Relaxed surfaces of MnGa3Ir4 (Im-3m)

Miller indices refer to the conventional cell with roughly a = 6.0 Å. A slab's termination, or an adsorbate's site, needn't be the most stable one. Unless it was free, the lattice is the bulk crystal's, which may come from another functional.

A (110) slab (12 Ga, 16 Ir and 4 Mn atoms), relaxed in RPBE with the first 16 atoms held:
32
Lattice="6.1318 0 0 0 8.6716 0 0 0 20.8237" pbc="T T F"
Mn 0 0 5.719
Ga 3.066 0 5.677
Ga 0 4.336 5.677
Mn 3.066 4.336 5.719
Ir 1.533 2.168 6.052
Ir 4.599 2.168 6.052
Ir 1.533 6.504 6.052
Ir 4.599 6.504 6.052
Ir 1.533 0 8.078
Ir 4.599 0 8.078
Ga 0 2.168 8.078
Ga 3.066 2.168 8.078
Ir 1.533 4.336 8.078
Ir 4.599 4.336 8.078
Ga 0 6.504 8.078
Ga 3.066 6.504 8.078
Ga 0 0 10.203
Mn 3.066 0 10.244
Ir 1.533 2.168 10.174
Ir 4.599 2.168 10.174
Mn 0 4.336 10.244
Ga 3.066 4.336 10.203
Ir 1.533 6.504 10.174
Ir 4.599 6.504 10.174
Ir 1.509 0 12.266
Ir 4.623 0 12.266
Ir 1.557 4.336 12.266
Ir 4.575 4.336 12.266
Ga 3.066 2.138 12.564
Ga 0 2.198 12.564
Ga 0 6.474 12.564
Ga 3.066 6.534 12.564

A (110) slab with O added as an adsorbate (12 Ga, 16 Ir, 4 Mn and 1 O atoms, net moment 0.7 μB), relaxed in RPBE with the first 16 atoms held:
33
Lattice="6.1318 0 0 0 8.6716 0 0 0 20.8237" pbc="T T F"
Ga 3.066 2.145 5.718
Ga 0 2.191 5.718
Ga 0 6.481 5.718
Ga 3.066 6.527 5.718
Ir 1.52 0 6.027
Ir 4.611 0 6.027
Ir 1.546 4.336 6.027
Ir 4.586 4.336 6.027
Ga 0 0 8.078
Mn 3.066 0 8.078
Ir 1.533 2.168 8.078
Ir 4.599 2.168 8.078
Mn 0 4.336 8.078
Ga 3.066 4.336 8.078
Ir 1.533 6.504 8.078
Ir 4.599 6.504 8.078
Ir 4.599 0.005 10.226
Ga 3.077 2.148 10.194
Ga 0.002 2.183 10.186
Ir 1.539 4.329 10.208
Ir 4.592 4.31 10.201
Ga 3.061 6.521 10.198
Ga 6.129 6.488 10.151
Ir 1.516 8.67 10.215
Ir 1.552 2.117 12.211
Ir 4.621 2.245 12.238
Ir 4.644 6.427 12.19
Ir 1.473 6.489 12.218
Mn 3.047 4.35 12.547
Ga 0.02 4.304 12.605
Mn 6.064 8.656 12.634
Ga 2.951 8.567 12.689
O 4.586 0.639 13.606

A (110) slab with O added as an adsorbate (12 Ga, 16 Ir, 4 Mn and 1 O atoms, net moment 0.6 μB), relaxed in RPBE with the first 16 atoms held:
33
Lattice="6.1318 0 0 0 8.6716 0 0 0 20.8237" pbc="T T F"
Ga 3.066 2.145 5.718
Ga 0 2.191 5.718
Ga 0 6.481 5.718
Ga 3.066 6.527 5.718
Ir 1.52 0 6.027
Ir 4.611 0 6.027
Ir 1.546 4.336 6.027
Ir 4.586 4.336 6.027
Ga 0 0 8.078
Mn 3.066 0 8.078
Ir 1.533 2.168 8.078
Ir 4.599 2.168 8.078
Mn 0 4.336 8.078
Ga 3.066 4.336 8.078
Ir 1.533 6.504 8.078
Ir 4.599 6.504 8.078
Ir 1.512 0 10.204
Ir 4.604 0 10.214
Ga 3.066 2.145 10.195
Ga 6.128 2.184 10.164
Ir 1.54 4.336 10.211
Ir 4.596 4.336 10.223
Ga 3.066 6.527 10.195
Ga 6.128 6.488 10.164
Ir 1.499 2.164 12.207
Ir 4.627 2.241 12.208
Ir 4.627 6.431 12.208
Ir 1.499 6.508 12.207
Mn 6.105 0 12.566
Ga 0.004 4.336 12.644
Mn 3.028 4.336 12.587
Ga 2.883 0 12.661
O 4.591 0 13.617

A (110) slab (12 Ga, 16 Ir and 4 Mn atoms), relaxed in RPBE with the first 16 atoms held:
32
Lattice="6.1318 0 0 0 8.6716 0 0 0 20.8237" pbc="T T F"
Ga 3.066 2.145 5.718
Ga 0 2.191 5.718
Ga 0 6.481 5.718
Ga 3.066 6.527 5.718
Ir 1.52 0 6.027
Ir 4.611 0 6.027
Ir 1.546 4.336 6.027
Ir 4.586 4.336 6.027
Ga 0 0 8.078
Mn 3.066 0 8.078
Ir 1.533 2.168 8.078
Ir 4.599 2.168 8.078
Mn 0 4.336 8.078
Ga 3.066 4.336 8.078
Ir 1.533 6.504 8.078
Ir 4.599 6.504 8.078
Ir 1.537 0 10.203
Ir 4.595 0.001 10.204
Ga 0.001 2.173 10.192
Ga 3.068 2.162 10.182
Ir 1.53 4.336 10.203
Ir 4.602 4.338 10.203
Ga 0 6.499 10.183
Ga 3.066 6.509 10.193
Ir 1.55 2.171 12.219
Ir 4.592 2.18 12.221
Ir 1.52 6.511 12.222
Ir 4.611 6.514 12.223
Mn 0.005 0.018 12.567
Ga 0.006 4.331 12.605
Mn 3.071 4.355 12.564
Ga 3.072 8.668 12.607
